Relaxed surfaces of Sc3N6Hf4Bi2 (P-3m1)

Miller indices refer to the conventional cell with roughly a = 3.2 Å, c = 23.3 Å. A slab's termination, or an adsorbate's site, needn't be the most stable one. Unless it was free, the lattice is the bulk crystal's, which may come from another functional.

A (0001) slab (2 Bi, 4 Hf, 6 N and 3 Sc atoms), relaxed in r2SCAN:
15
Lattice="3.238 0 0 -1.619 2.8042 0 0 0 35.3754" pbc="T T F"
Bi 1.619 0.935 7.515
Hf 0 0 10.004
N 0 1.869 11.215
Sc 1.619 0.935 12.495
N 0 0 13.861
Hf 0 1.869 15.107
N 1.619 0.935 16.357
Sc 0 0 17.688
N 0 1.869 19.019
Hf 1.619 0.935 20.268
N 0 0 21.515
Sc 0 1.869 22.88
N 1.619 0.935 24.16
Hf 0 0 25.372
Bi 0 1.869 27.86
